Relaxed crystal structures

Th2IrCd (Fm-3m), relaxed in r2SCAN:
{"group": "Fm-3m", "cell": {"a": 7.374}, "sites": [["Th", "8c", 0.25, 0.25, 0.25], ["Cd", "4a", 0, 0, 0], ["Ir", "4b", 0.5, 0.5, 0.5]]}

Th2IrCd (Cmcm), relaxed in r2SCAN:
{"group": "Cmcm", "cell": {"a": 3.816, "b": 27.973, "c": 4.017}, "sites": [["Th", "4c", 0, 0.06, 0.25], ["Th", "4c", 0, 0.2092, 0.25], ["Ir", "4c", 0, 0.4621, 0.25], ["Cd", "4c", 0, 0.361, 0.25]]}

Th2Pt2Cd (P4/mbm), relaxed in r2SCAN:
{"group": "P4/mbm", "cell": {"a": 7.931, "c": 3.815}, "sites": [["Th", "4h", 0.1716, 0.6716, 0.5], ["Pt", "4g", 0.3686, 0.8686, 0], ["Cd", "2a", 0, 0, 0]]}

Th5Pt4Cd (P4/m), relaxed in r2SCAN:
{"group": "P4/m", "cell": {"a": 8.028, "c": 3.885}, "sites": [["Th", "4k", 0.1508, 0.6862, 0.5], ["Th", "1c", 0.5, 0.5, 0], ["Pt", "4j", 0.3732, 0.8625, 0], ["Cd", "1a", 0, 0, 0]]}

Th5Ir2Pt2Cd (P2/m), relaxed in r2SCAN:
{"group": "P2/m", "cell": {"a": 7.837, "b": 3.88, "c": 8.082, "beta": 90.65}, "sites": [["Th", "2n", 0.1424, 0.5, 0.681], ["Th", "2n", 0.316, 0.5, 0.156], ["Th", "1g", 0.5, 0, 0.5], ["Pt", "2m", 0.3651, 0, 0.867], ["Ir", "2m", 0.1496, 0, 0.3785], ["Cd", "1a", 0, 0, 0]]}

Th4PaPt4Cd (P4/m), relaxed in r2SCAN:
{"group": "P4/m", "cell": {"a": 7.973, "c": 3.877}, "sites": [["Th", "4k", 0.1569, 0.6828, 0.5], ["Pa", "1c", 0.5, 0.5, 0], ["Pt", "4j", 0.3773, 0.8583, 0], ["Cd", "1a", 0, 0, 0]]}

CdTh5S4 (R-3m), relaxed in r2SCAN:
{"group": "R-3m", "cell": {"a": 4.012, "c": 54.24}, "sites": [["Cd", "3a", 0, 0, 0], ["Th", "6c", 0, 0, 0.2904], ["S", "6c", 0, 0, 0.407], ["Th", "6c", 0, 0, 0.1048], ["S", "6c", 0, 0, 0.1975], ["Th", "3b", 0, 0, 0.5]]}

Th4Pt4CdBi (P4/m), relaxed in r2SCAN:
{"group": "P4/m", "cell": {"a": 7.954, "c": 3.858}, "sites": [["Th", "4k", 0.1701, 0.6771, 0.5], ["Bi", "1c", 0.5, 0.5, 0], ["Pt", "4j", 0.3638, 0.8805, 0], ["Cd", "1a", 0, 0, 0]]}

Th4Pt4CdPb (P4/m), relaxed in r2SCAN:
{"group": "P4/m", "cell": {"a": 7.998, "c": 3.802}, "sites": [["Th", "4k", 0.1685, 0.6772, 0.5], ["Pb", "1c", 0.5, 0.5, 0], ["Pt", "4j", 0.366, 0.8764, 0], ["Cd", "1a", 0, 0, 0]]}

Th4Pt3AuCdBi (Pm), relaxed in r2SCAN:
{"group": "Pm", "cell": {"a": 7.947, "b": 3.917, "c": 7.978, "beta": 89.57}, "sites": [["Th", "1b", 0.166, 0.5, 0.673], ["Th", "1b", 0.8324, 0.5, 0.3251], ["Th", "1b", 0.3315, 0.5, 0.19], ["Th", "1b", 0.6906, 0.5, 0.8387], ["Bi", "1a", 0.5085, 0, 0.5095], ["Au", "1a", 0.3683, 0, 0.8869], ["Pt", "1a", 0.6385, 0, 0.1229], ["Pt", "1a", 0.1216, 0, 0.3678], ["Pt", "1a", 0.8854, 0, 0.6421], ["Cd", "1a", 0.0071, 0, 0.0069]]}

Th5Pt4Cd (Pmmm), relaxed in r2SCAN:
{"group": "Pmmm", "cell": {"a": 3.839, "b": 4.233, "c": 16.089}, "sites": [["Cd", "1a", 0, 0, 0], ["Th", "2t", 0.5, 0.5, 0.1305], ["Pt", "2q", 0, 0, 0.177], ["Pt", "2r", 0, 0.5, 0.3009], ["Th", "2s", 0.5, 0, 0.3414], ["Th", "1g", 0, 0.5, 0.5]]}

Th5Pt4Cd (P4/mbm), relaxed in r2SCAN:
{"group": "P4/mbm", "cell": {"a": 7.98, "c": 7.852}, "sites": [["Th", "8k", 0.1693, 0.6693, 0.2625], ["Th", "2a", 0, 0, 0], ["Cd", "2b", 0, 0, 0.5], ["Pt", "4g", 0.3671, 0.8671, 0], ["Pt", "4h", 0.37, 0.87, 0.5]]}

Th5Pt4Cd (Pbam), relaxed in r2SCAN:
{"group": "Pbam", "cell": {"a": 7.69, "b": 8.355, "c": 7.789}, "sites": [["Th", "8i", 0.1625, 0.6759, 0.2612], ["Th", "2a", 0, 0, 0], ["Cd", "2b", 0, 0, 0.5], ["Pt", "4g", 0.3553, 0.883, 0], ["Pt", "4h", 0.3609, 0.8796, 0.5]]}
